Relaxed structures from a DFT study of the reaction 2 P (top layer) → P2(g) + a dimer vacancy (desorption of a group V dimer) at the two atoms of one dimer (bare P and bare P) on clean Ge(001)-2×1, with its top layer of P

They can include metastable forms and reference structures, such as a clean host or a free molecule. Learned potentials proposed many of the starting structures, and made any amorphous part.

A slab (Ge96H32P16), relaxed in r2SCAN+rVV10 with the first 64 atoms held:
144
Lattice="16.001 0 0 0 16.001 0 0 0 22.5" pbc="T T F"
H 2 0.829 6
H 6 0.829 6
H 10.001 0.829 6
H 14.001 0.829 6
H 2 3.171 6
H 6 3.171 6
H 10.001 3.171 6
H 14.001 3.171 6
H 2 4.829 6
H 6 4.829 6
H 10.001 4.829 6
H 14.001 4.829 6
H 2 7.171 6
H 6 7.171 6
H 10.001 7.171 6
H 14.001 7.171 6
H 2 8.83 6
H 6 8.83 6
H 10.001 8.83 6
H 14.001 8.83 6
H 2 11.172 6
H 6 11.172 6
H 10.001 11.172 6
H 14.001 11.172 6
H 2 12.83 6
H 6 12.83 6
H 10.001 12.83 6
H 14.001 12.83 6
H 2 15.172 6
H 6 15.172 6
H 10.001 15.172 6
H 14.001 15.172 6
Ge 2 2 7
Ge 6 2 7
Ge 10.001 2 7
Ge 14.001 2 7
Ge 2 6 7
Ge 6 6 7
Ge 10.001 6 7
Ge 14.001 6 7
Ge 2 10.001 7
Ge 6 10.001 7
Ge 10.001 10.001 7
Ge 14.001 10.001 7
Ge 2 14.001 7
Ge 6 14.001 7
Ge 10.001 14.001 7
Ge 14.001 14.001 7
Ge 0 2 8.414
Ge 4 2 8.414
Ge 8.001 2 8.414
Ge 12.001 2 8.414
Ge 0 6 8.414
Ge 4 6 8.414
Ge 8.001 6 8.414
Ge 12.001 6 8.414
Ge 0 10.001 8.414
Ge 4 10.001 8.414
Ge 8.001 10.001 8.414
Ge 12.001 10.001 8.414
Ge 0 14.001 8.414
Ge 4 14.001 8.414
Ge 8.001 14.001 8.414
Ge 12.001 14.001 8.414
Ge 4.057 0 9.823
Ge 7.944 0 9.823
Ge 12.057 0 9.823
Ge 15.944 0 9.823
Ge 4.057 4 9.823
Ge 7.944 4 9.822
Ge 12.057 4 9.823
Ge 15.944 4 9.822
Ge 4.057 8 9.822
Ge 7.944 8.001 9.823
Ge 12.057 8 9.823
Ge 15.944 8.001 9.823
Ge 4.057 12.001 9.823
Ge 7.944 12.001 9.823
Ge 12.057 12.001 9.823
Ge 15.944 12.001 9.823
Ge 2 0 11.096
Ge 10.001 0 11.096
Ge 2 4 11.096
Ge 10 4 11.096
Ge 2 8.001 11.096
Ge 10.001 8.001 11.096
Ge 2 12.001 11.096
Ge 10 12.001 11.096
Ge 6 0 11.381
Ge 14.001 0 11.381
Ge 6 4 11.381
Ge 14.001 4 11.381
Ge 6 8.001 11.381
Ge 14.001 8.001 11.381
Ge 6 12.001 11.382
Ge 14.001 12.001 11.382
Ge 2 2 12.416
Ge 10.001 2 12.415
Ge 2 6 12.415
Ge 10.001 6 12.416
Ge 2 10.001 12.416
Ge 10.001 10.001 12.415
Ge 2 14.001 12.416
Ge 10.001 14.001 12.415
Ge 6 2 12.873
Ge 14.001 2 12.873
Ge 6 6 12.873
Ge 14.001 6 12.873
Ge 6 10.001 12.873
Ge 14.001 10.001 12.873
Ge 6 14.001 12.873
Ge 14.001 14.001 12.873
Ge 0.238 2 14.056
Ge 3.762 2.001 14.056
Ge 8.239 2 14.056
Ge 11.762 2.001 14.056
Ge 0.238 6.001 14.056
Ge 3.762 6 14.056
Ge 8.239 6 14.056
Ge 11.763 6.001 14.056
Ge 0.238 10 14.056
Ge 3.762 10.001 14.057
Ge 8.239 10 14.056
Ge 11.762 10.001 14.056
Ge 0.238 14.001 14.056
Ge 3.762 14.001 14.057
Ge 8.239 14.001 14.056
Ge 11.762 14.001 14.056
P 0.869 0 15.364
P 3.132 0 15.363
P 8.869 0 15.363
P 11.133 0 15.363
P 0.868 4 15.363
P 3.131 4 15.364
P 8.869 4 15.363
P 11.132 4 15.364
P 0.869 8 15.364
P 3.132 8.001 15.363
P 8.869 8 15.364
P 11.133 8.001 15.363
P 0.868 12.001 15.363
P 3.131 12.001 15.364
P 8.869 12.001 15.363
P 11.132 12.001 15.364

A slab (Ge96H32P16), relaxed in r2SCAN+rVV10 with the first 64 atoms held:
144
Lattice="16.001 0 0 0 16.001 0 0 0 25" pbc="T T F"
H 2 0.829 6
H 6 0.829 6
H 10.001 0.829 6
H 14.001 0.829 6
H 2 3.171 6
H 6 3.171 6
H 10.001 3.171 6
H 14.001 3.171 6
H 2 4.829 6
H 6 4.829 6
H 10.001 4.829 6
H 14.001 4.829 6
H 2 7.171 6
H 6 7.171 6
H 10.001 7.171 6
H 14.001 7.171 6
H 2 8.83 6
H 6 8.83 6
H 10.001 8.83 6
H 14.001 8.83 6
H 2 11.172 6
H 6 11.172 6
H 10.001 11.172 6
H 14.001 11.172 6
H 2 12.83 6
H 6 12.83 6
H 10.001 12.83 6
H 14.001 12.83 6
H 2 15.172 6
H 6 15.172 6
H 10.001 15.172 6
H 14.001 15.172 6
Ge 2 2 7
Ge 6 2 7
Ge 10.001 2 7
Ge 14.001 2 7
Ge 2 6 7
Ge 6 6 7
Ge 10.001 6 7
Ge 14.001 6 7
Ge 2 10.001 7
Ge 6 10.001 7
Ge 10.001 10.001 7
Ge 14.001 10.001 7
Ge 2 14.001 7
Ge 6 14.001 7
Ge 10.001 14.001 7
Ge 14.001 14.001 7
Ge 0 2 8.414
Ge 4 2 8.414
Ge 8.001 2 8.414
Ge 12.001 2 8.414
Ge 0 6 8.414
Ge 4 6 8.414
Ge 8.001 6 8.414
Ge 12.001 6 8.414
Ge 0 10.001 8.414
Ge 4 10.001 8.414
Ge 8.001 10.001 8.414
Ge 12.001 10.001 8.414
Ge 0 14.001 8.414
Ge 4 14.001 8.414
Ge 8.001 14.001 8.414
Ge 12.001 14.001 8.414
Ge 4.057 0 9.823
Ge 7.944 0 9.822
Ge 12.058 0 9.823
Ge 15.945 0 9.822
Ge 4.057 4 9.822
Ge 7.944 4 9.822
Ge 12.058 4 9.822
Ge 15.944 4 9.822
Ge 4.057 8 9.822
Ge 7.944 8.001 9.822
Ge 12.058 8.001 9.823
Ge 15.944 8 9.822
Ge 4.057 12.001 9.823
Ge 7.944 12.001 9.822
Ge 12.058 12.001 9.823
Ge 15.944 12.001 9.822
Ge 2 0 11.096
Ge 10.001 0 11.096
Ge 2 4 11.096
Ge 10.001 4 11.096
Ge 2 8 11.096
Ge 10.001 8.001 11.096
Ge 2 12.001 11.096
Ge 10.001 12.001 11.096
Ge 6.001 0 11.382
Ge 14.001 0 11.381
Ge 6 4 11.381
Ge 14.001 4 11.381
Ge 6.001 8.001 11.382
Ge 14.001 8 11.382
Ge 6.001 12.001 11.382
Ge 14.001 12.001 11.382
Ge 2 2 12.415
Ge 10.001 2 12.415
Ge 2 6 12.415
Ge 10.001 6 12.415
Ge 2 10.001 12.415
Ge 10 10.001 12.416
Ge 2 14.001 12.416
Ge 10.001 14.001 12.415
Ge 6 2 12.873
Ge 14.001 2 12.873
Ge 6.001 6 12.873
Ge 14.001 6 12.873
Ge 6 10.001 12.873
Ge 14.001 10 12.873
Ge 6.001 14.001 12.873
Ge 14.001 14.001 12.873
Ge 0.239 2 14.056
Ge 3.761 2 14.057
Ge 8.239 2 14.056
Ge 11.763 2.001 14.056
Ge 0.238 5.999 14.056
Ge 3.762 6 14.056
Ge 8.239 6 14.056
Ge 11.762 6.001 14.056
Ge 0.239 10 14.056
Ge 3.762 10.001 14.056
Ge 8.239 10.001 14.057
Ge 11.763 10.001 14.057
Ge 0.238 14 14.057
Ge 3.762 14 14.056
Ge 8.239 14.001 14.056
Ge 11.762 14.001 14.057
P 0.869 0 15.363
P 3.132 0 15.363
P 8.869 0 15.363
P 11.132 0 15.363
P 0.868 4 15.363
P 3.132 4 15.364
P 8.869 4 15.364
P 11.132 4 15.363
P 0.868 8 15.362
P 3.132 8 15.362
P 8.869 8 15.363
P 11.132 8 15.362
P 0.869 12 15.364
P 3.132 12 15.364
P 8.869 12.001 15.364
P 11.132 12.001 15.363

A slab (Ge96H32P14), relaxed in r2SCAN+rVV10 with the first 64 atoms held:
142
Lattice="16.001 0 0 0 16.001 0 0 0 25" pbc="T T F"
H 2 0.829 6
H 6 0.829 6
H 10.001 0.829 6
H 14.001 0.829 6
H 2 3.171 6
H 6 3.171 6
H 10.001 3.171 6
H 14.001 3.171 6
H 2 4.829 6
H 6 4.829 6
H 10.001 4.829 6
H 14.001 4.829 6
H 2 7.171 6
H 6 7.171 6
H 10.001 7.171 6
H 14.001 7.171 6
H 2 8.83 6
H 6 8.83 6
H 10.001 8.83 6
H 14.001 8.83 6
H 2 11.172 6
H 6 11.172 6
H 10.001 11.172 6
H 14.001 11.172 6
H 2 12.83 6
H 6 12.83 6
H 10.001 12.83 6
H 14.001 12.83 6
H 2 15.172 6
H 6 15.172 6
H 10.001 15.172 6
H 14.001 15.172 6
Ge 2 2 7
Ge 6 2 7
Ge 10.001 2 7
Ge 14.001 2 7
Ge 2 6 7
Ge 6 6 7
Ge 10.001 6 7
Ge 14.001 6 7
Ge 2 10.001 7
Ge 6 10.001 7
Ge 10.001 10.001 7
Ge 14.001 10.001 7
Ge 2 14.001 7
Ge 6 14.001 7
Ge 10.001 14.001 7
Ge 14.001 14.001 7
Ge 0 2 8.414
Ge 4 2 8.414
Ge 8.001 2 8.414
Ge 12.001 2 8.414
Ge 0 6 8.414
Ge 4 6 8.414
Ge 8.001 6 8.414
Ge 12.001 6 8.414
Ge 0 10.001 8.414
Ge 4 10.001 8.414
Ge 8.001 10.001 8.414
Ge 12.001 10.001 8.414
Ge 0 14.001 8.414
Ge 4 14.001 8.414
Ge 8.001 14.001 8.414
Ge 12.001 14.001 8.414
Ge 4.051 0 9.814
Ge 7.932 0 9.806
Ge 12.07 0 9.805
Ge 15.951 0 9.814
Ge 4.047 3.992 9.806
Ge 7.956 4.006 9.833
Ge 12.044 4.006 9.832
Ge 15.956 3.992 9.806
Ge 4.071 8 9.836
Ge 15.931 8.001 9.836
Ge 4.047 12.009 9.806
Ge 7.957 11.995 9.833
Ge 12.044 11.995 9.832
Ge 15.956 12.009 9.806
Ge 7.963 8.001 9.855
Ge 12.037 8.001 9.855
Ge 10.001 0 11.041
Ge 2.001 0 11.092
Ge 2.001 3.996 11.089
Ge 2 8.001 11.091
Ge 2.001 12.005 11.089
Ge 10 4.054 11.151
Ge 10 8 11.196
Ge 10.001 11.947 11.15
Ge 5.983 3.977 11.346
Ge 14.017 3.976 11.345
Ge 5.984 12.024 11.346
Ge 14.018 12.025 11.345
Ge 5.988 0 11.362
Ge 14.013 0 11.361
Ge 6.018 8 11.419
Ge 13.983 8 11.418
Ge 2.001 1.999 12.41
Ge 10.001 1.991 12.373
Ge 2 5.997 12.405
Ge 2 10.004 12.405
Ge 2.001 14.002 12.41
Ge 10.001 14.011 12.372
Ge 9.998 6.032 12.597
Ge 9.995 9.969 12.596
Ge 5.993 1.989 12.854
Ge 14.009 1.988 12.855
Ge 5.979 5.937 12.859
Ge 14.026 5.937 12.857
Ge 5.976 10.063 12.857
Ge 14.025 10.064 12.858
Ge 5.993 14.012 12.855
Ge 14.01 14.013 12.854
Ge 8.238 1.915 14.01
Ge 11.764 1.914 14.011
Ge 0.244 5.981 14.043
Ge 3.757 5.983 14.043
Ge 0.244 10.019 14.044
Ge 3.757 10.019 14.044
Ge 8.238 14.086 14.011
Ge 11.764 14.087 14.01
Ge 0.24 1.994 14.051
Ge 3.762 1.995 14.051
Ge 8.135 5.737 14.132
Ge 11.866 5.728 14.121
Ge 8.133 10.269 14.129
Ge 11.864 10.277 14.118
Ge 0.24 14.006 14.051
Ge 3.761 14.006 14.052
P 0.868 8 15.337
P 3.13 8.001 15.337
P 0.869 0 15.362
P 3.133 0 15.361
P 8.86 0 15.352
P 11.142 0 15.353
P 8.852 3.815 15.357
P 11.147 3.815 15.358
P 0.869 3.993 15.358
P 3.132 3.994 15.358
P 0.869 12.008 15.358
P 3.131 12.007 15.358
P 8.852 12.187 15.357
P 11.148 12.186 15.358

A slab (Ge96H32P14), relaxed in r2SCAN+rVV10 with the first 64 atoms held:
142
Lattice="16.001 0 0 0 16.001 0 0 0 25" pbc="T T F"
H 2 0.829 6
H 6 0.829 6
H 10.001 0.829 6
H 14.001 0.829 6
H 2 3.171 6
H 6 3.171 6
H 10.001 3.171 6
H 14.001 3.171 6
H 2 4.829 6
H 6 4.829 6
H 10.001 4.829 6
H 14.001 4.829 6
H 2 7.171 6
H 6 7.171 6
H 10.001 7.171 6
H 14.001 7.171 6
H 2 8.83 6
H 6 8.83 6
H 10.001 8.83 6
H 14.001 8.83 6
H 2 11.172 6
H 6 11.172 6
H 10.001 11.172 6
H 14.001 11.172 6
H 2 12.83 6
H 6 12.83 6
H 10.001 12.83 6
H 14.001 12.83 6
H 2 15.172 6
H 6 15.172 6
H 10.001 15.172 6
H 14.001 15.172 6
Ge 2 2 7
Ge 6 2 7
Ge 10.001 2 7
Ge 14.001 2 7
Ge 2 6 7
Ge 6 6 7
Ge 10.001 6 7
Ge 14.001 6 7
Ge 2 10.001 7
Ge 6 10.001 7
Ge 10.001 10.001 7
Ge 14.001 10.001 7
Ge 2 14.001 7
Ge 6 14.001 7
Ge 10.001 14.001 7
Ge 14.001 14.001 7
Ge 0 2 8.414
Ge 4 2 8.414
Ge 8.001 2 8.414
Ge 12.001 2 8.414
Ge 0 6 8.414
Ge 4 6 8.414
Ge 8.001 6 8.414
Ge 12.001 6 8.414
Ge 0 10.001 8.414
Ge 4 10.001 8.414
Ge 8.001 10.001 8.414
Ge 12.001 10.001 8.414
Ge 0 14.001 8.414
Ge 4 14.001 8.414
Ge 8.001 14.001 8.414
Ge 12.001 14.001 8.414
Ge 4.058 0 9.813
Ge 12.1 0 9.78
Ge 15.973 0 9.805
Ge 4.055 3.994 9.813
Ge 7.958 4.005 9.835
Ge 12.026 4.009 9.844
Ge 15.949 3.992 9.812
Ge 4.074 8.001 9.838
Ge 15.924 8 9.84
Ge 4.055 12.007 9.812
Ge 7.952 11.996 9.831
Ge 12.023 11.991 9.843
Ge 15.952 12.009 9.809
Ge 7.924 15.999 9.792
Ge 7.964 8.001 9.858
Ge 12.028 8.002 9.858
Ge 10.024 15.993 10.978
Ge 2.013 0 11.097
Ge 2.001 4.007 11.084
Ge 1.997 8 11.078
Ge 2.001 11.995 11.083
Ge 9.984 4.116 11.181
Ge 10.003 7.996 11.209
Ge 9.98 11.884 11.173
Ge 14.036 0.001 11.343
Ge 14.009 11.989 11.345
Ge 5.992 4.034 11.359
Ge 14.007 4.02 11.351
Ge 6.008 8.001 11.419
Ge 13.979 7.996 11.423
Ge 5.989 11.969 11.359
Ge 5.994 15.996 11.374
Ge 9.997 1.976 12.307
Ge 9.988 14.012 12.314
Ge 2.009 2.006 12.401
Ge 1.996 6.004 12.402
Ge 1.997 9.997 12.401
Ge 2.011 13.995 12.402
Ge 9.896 6.055 12.677
Ge 9.832 9.946 12.659
Ge 5.961 2.013 12.835
Ge 14.067 1.999 12.823
Ge 5.971 13.985 12.843
Ge 14.068 14.004 12.821
Ge 13.957 5.95 12.903
Ge 6.073 5.967 12.907
Ge 6.076 10.033 12.905
Ge 13.985 10.053 12.886
Ge 11.8 1.824 13.947
Ge 11.806 14.177 13.946
Ge 8.228 1.863 13.957
Ge 0.224 5.999 14.017
Ge 3.787 6.004 13.997
Ge 0.232 10.005 14.026
Ge 3.788 9.998 13.994
Ge 8.237 14.101 13.976
Ge 0.264 2 14.062
Ge 3.755 2.002 14.06
Ge 0.266 14.003 14.061
Ge 3.758 13.996 14.059
Ge 11.842 6.16 14.348
Ge 11.832 9.901 14.265
Ge 8.11 6.202 14.464
Ge 8.1 9.828 14.476
P 11.028 3.954 14.688
P 11.028 12.055 14.675
P 8.935 3.899 15.006
P 8.938 12.125 15.148
P 0.877 4.012 15.341
P 3.134 4.019 15.329
P 0.875 7.999 15.32
P 3.137 8.002 15.299
P 0.879 11.993 15.349
P 3.137 11.982 15.328
P 8.846 15.994 15.337
P 0.877 0.001 15.371
P 3.138 -0.001 15.366
P 11.094 15.998 15.368

A slab (Ge96H32P14), relaxed in r2SCAN+rVV10 with the first 64 atoms held:
142
Lattice="16.001 0 0 0 16.001 0 0 0 25" pbc="T T F"
H 2 0.829 6
H 6 0.829 6
H 10.001 0.829 6
H 14.001 0.829 6
H 2 3.171 6
H 6 3.171 6
H 10.001 3.171 6
H 14.001 3.171 6
H 2 4.829 6
H 6 4.829 6
H 10.001 4.829 6
H 14.001 4.829 6
H 2 7.171 6
H 6 7.171 6
H 10.001 7.171 6
H 14.001 7.171 6
H 2 8.83 6
H 6 8.83 6
H 10.001 8.83 6
H 14.001 8.83 6
H 2 11.172 6
H 6 11.172 6
H 10.001 11.172 6
H 14.001 11.172 6
H 2 12.83 6
H 6 12.83 6
H 10.001 12.83 6
H 14.001 12.83 6
H 2 15.172 6
H 6 15.172 6
H 10.001 15.172 6
H 14.001 15.172 6
Ge 2 2 7
Ge 6 2 7
Ge 10.001 2 7
Ge 14.001 2 7
Ge 2 6 7
Ge 6 6 7
Ge 10.001 6 7
Ge 14.001 6 7
Ge 2 10.001 7
Ge 6 10.001 7
Ge 10.001 10.001 7
Ge 14.001 10.001 7
Ge 2 14.001 7
Ge 6 14.001 7
Ge 10.001 14.001 7
Ge 14.001 14.001 7
Ge 0 2 8.414
Ge 4 2 8.414
Ge 8.001 2 8.414
Ge 12.001 2 8.414
Ge 0 6 8.414
Ge 4 6 8.414
Ge 8.001 6 8.414
Ge 12.001 6 8.414
Ge 0 10.001 8.414
Ge 4 10.001 8.414
Ge 8.001 10.001 8.414
Ge 12.001 10.001 8.414
Ge 0 14.001 8.414
Ge 4 14.001 8.414
Ge 8.001 14.001 8.414
Ge 12.001 14.001 8.414
Ge 4.028 0 9.805
Ge 7.901 0.001 9.78
Ge 12.077 0.002 9.792
Ge 15.943 0 9.813
Ge 4.049 3.992 9.809
Ge 7.978 4.01 9.843
Ge 12.049 4.005 9.831
Ge 15.946 3.994 9.812
Ge 4.078 8.001 9.84
Ge 15.927 8 9.838
Ge 4.052 12.009 9.812
Ge 7.976 11.992 9.844
Ge 12.043 11.995 9.835
Ge 15.946 12.007 9.813
Ge 7.973 7.999 9.858
Ge 12.037 8 9.858
Ge 9.977 0.008 10.978
Ge 1.987 0 11.097
Ge 1.999 4.006 11.083
Ge 2.003 8.001 11.078
Ge 2 11.994 11.084
Ge 10.021 4.116 11.173
Ge 9.998 8.005 11.208
Ge 10.017 11.886 11.181
Ge 5.965 -0.002 11.343
Ge 5.993 4.012 11.344
Ge 14.008 0.006 11.374
Ge 14.012 4.032 11.36
Ge 6.022 8.005 11.423
Ge 13.993 8 11.419
Ge 5.994 11.98 11.351
Ge 14.01 11.967 11.359
Ge 10.014 1.989 12.315
Ge 10.005 14.025 12.307
Ge 1.989 2.005 12.402
Ge 2.004 6.004 12.401
Ge 2.004 9.996 12.403
Ge 1.992 13.995 12.401
Ge 10.171 6.055 12.658
Ge 10.102 9.946 12.678
Ge 5.934 1.996 12.821
Ge 14.03 2.016 12.844
Ge 5.935 14.001 12.823
Ge 14.041 13.989 12.835
Ge 6.016 5.948 12.886
Ge 13.925 5.968 12.905
Ge 13.928 10.034 12.907
Ge 6.045 10.051 12.904
Ge 8.195 1.823 13.946
Ge 8.202 14.177 13.946
Ge 11.764 1.901 13.977
Ge 0.212 6.003 13.994
Ge 3.768 5.996 14.027
Ge 0.214 9.996 13.997
Ge 3.777 10.001 14.016
Ge 11.773 14.139 13.956
Ge 0.242 2.005 14.059
Ge 3.735 1.998 14.061
Ge 0.245 13.998 14.06
Ge 3.736 14.001 14.062
Ge 8.169 6.098 14.261
Ge 8.159 9.839 14.351
Ge 11.901 6.172 14.476
Ge 11.891 9.798 14.464
P 8.973 3.945 14.676
P 8.973 12.047 14.689
P 11.066 12.101 15
P 11.063 3.876 15.151
P 11.156 0.008 15.338
P 0.864 4.019 15.328
P 3.121 4.008 15.349
P 0.864 7.999 15.299
P 3.126 8.002 15.32
P 0.867 11.982 15.329
P 3.123 11.989 15.341
P 0.862 0.001 15.366
P 3.123 -0.001 15.371
P 8.907 0.003 15.369
